Relaxed surfaces of Mg2Hf3Se8 (P213)

Miller indices refer to the conventional cell with roughly a = 10.9 Å. A slab's termination, or an adsorbate's site, needn't be the most stable one. Unless it was free, the lattice is the bulk crystal's, which may come from another functional.

A (100) slab (12 Hf, 8 Mg and 32 Se atoms), relaxed in r2SCAN+rVV10:
52
Lattice="10.9564 0 0 0 10.9564 0 0 0 23.4373" pbc="T T F"
Se 1.582 6.906 7.227
Se 6.978 1.569 7.29
Se 9.424 4.003 7.44
Se 4.05 9.433 7.375
Se 6.716 6.7 7.53
Se 1.194 1.373 7.709
Se 4.178 4.17 7.736
Se 9.597 9.752 7.679
Mg 1.464 9.48 7.898
Hf 9.539 1.42 8.005
Hf 6.831 4.14 8.009
Hf 4.087 6.911 7.965
Mg 5.513 0.011 8.732
Mg 0.099 5.531 8.719
Hf 9.677 9.539 10.244
Hf 1.393 1.261 10.284
Mg 6.816 6.831 10.265
Se 4.028 1.436 10.387
Se 1.42 4.021 10.437
Hf 4.107 4.147 10.381
Se 9.572 6.914 10.387
Se 6.947 9.552 10.402
Se 9.618 1.328 10.509
Se 6.771 4.09 10.501
Se 4.065 6.804 10.473
Se 1.323 9.636 10.532
Se 9.633 4.158 12.905
Se 1.338 6.806 12.929
Se 4.185 9.568 12.936
Se 6.891 1.325 12.965
Se 4.01 4.073 13.035
Se 9.536 9.499 13
Se 1.384 1.435 13.05
Se 6.929 6.914 13.05
Hf 6.849 9.625 13.057
Mg 4.14 1.353 13.173
Hf 1.28 4.061 13.193
Hf 9.564 6.74 13.154
Mg 10.857 0.053 14.718
Mg 5.443 5.489 14.706
Hf 1.417 6.898 15.432
Hf 4.126 9.618 15.428
Hf 6.869 1.432 15.472
Mg 9.492 4.002 15.539
Se 9.762 6.851 15.728
Se 6.779 9.648 15.701
Se 1.36 4.274 15.758
Se 4.241 1.222 15.908
Se 1.532 9.482 15.998
Se 6.906 3.954 16.062
Se 3.978 7.047 16.148
Se 9.374 1.427 16.211

A (110) slab (24 Hf, 16 Mg and 64 Se atoms), relaxed in r2SCAN+rVV10:
104
Lattice="10.9564 0 0 0 15.4947 0 0 0 30.7407" pbc="T T F"
Se 3.685 11.608 7.225
Se 9.872 11.672 7.599
Se 9.686 15.463 7.716
Se 9.484 3.892 7.756
Mg 0.976 3.827 8.202
Hf 1.44 11.593 8.241
Mg 5.25 11.494 9.245
Se 6.899 9.505 9.316
Hf 9.524 1.758 9.432
Hf 9.537 13.53 9.451
Se 6.929 5.746 9.593
Se 6.918 13.54 9.55
Se 1.325 1.874 9.705
Se 6.894 1.895 9.663
Se 1.171 5.818 9.707
Mg 9.454 10.033 9.758
Se 1.342 13.55 9.807
Hf 9.471 5.462 9.886
Se 1.297 9.694 9.852
Hf 6.74 7.836 11.249
Se 9.466 7.751 11.248
Hf 6.704 15.426 11.359
Se 9.473 15.452 11.393
Hf 1.49 3.814 11.466
Mg 6.773 3.831 11.453
Se 4.055 3.918 11.509
Se 4.082 7.763 11.482
Se 4.121 15.384 11.482
Se 9.64 3.68 11.628
Se 3.993 11.606 11.607
Se 9.552 11.845 11.618
Hf 1.148 11.619 11.696
Se 6.793 5.825 13.267
Se 6.852 9.602 13.253
Mg 4.127 1.819 13.419
Se 6.859 1.849 13.367
Hf 4.204 5.92 13.411
Mg 10.915 7.75 13.368
Hf 4.285 9.603 13.417
Hf 4.207 13.629 13.411
Se 6.848 13.598 13.409
Se 1.424 2.066 13.49
Se 1.45 5.665 13.452
Se 1.488 9.765 13.522
Mg 10.929 15.485 13.489
Se 1.511 13.482 13.561
Hf 6.77 0.018 15.191
Se 4.002 3.894 15.196
Se 4.098 7.735 15.244
Mg 6.836 7.769 15.197
Se 4.085 11.581 15.227
Se 4.182 15.393 15.35
Se 9.66 3.975 15.391
Hf 1.292 3.856 15.55
Se 9.563 7.788 15.514
Mg 1.357 11.599 15.544
Se 9.577 11.633 15.497
Se 9.48 15.474 15.545
Se 6.989 5.887 17.18
Se 6.966 9.603 17.219
Se 6.902 1.808 17.251
Mg 9.605 2.054 17.321
Mg 5.451 3.883 17.252
Hf 9.685 5.739 17.33
Se 1.37 5.77 17.331
Hf 9.764 9.765 17.324
Hf 9.682 13.448 17.329
Se 6.928 13.703 17.288
Se 1.381 2.025 17.374
Mg 5.436 11.618 17.372
Se 1.374 9.766 17.488
Se 1.314 13.543 17.474
Hf 6.626 7.749 19.045
Se 4.162 0.194 19.112
Se 4.074 7.524 19.123
Se 9.471 7.763 19.134
Se 9.533 15.451 19.231
Mg 1.295 0.043 19.288
Hf 6.968 0.06 19.275
Se 3.994 3.916 19.348
Se 9.6 3.984 19.259
Se 9.561 11.605 19.259
Hf 1.226 3.942 19.382
Hf 1.262 11.532 19.492
Se 3.988 11.617 19.492
Se 6.82 5.818 20.934
Se 6.775 9.674 20.888
Hf 3.993 13.907 20.855
Se 6.803 2 21.035
Mg 3.976 9.335 20.983
Se 6.65 13.55 21.034
Se 1.416 1.979 21.077
Se 1.451 13.623 21.148
Se 1.44 5.828 21.191
Hf 4.046 2.115 21.309
Hf 4.059 5.838 21.29
Se 1.421 9.863 21.425
Mg 10.728 7.875 21.496
Mg 6.455 0.047 22.538
Hf 6.918 7.776 22.5
Se 4.208 3.905 23.025
Se 4.006 15.476 22.984
Se 4.394 7.696 23.142
Se 9.163 7.761 23.516
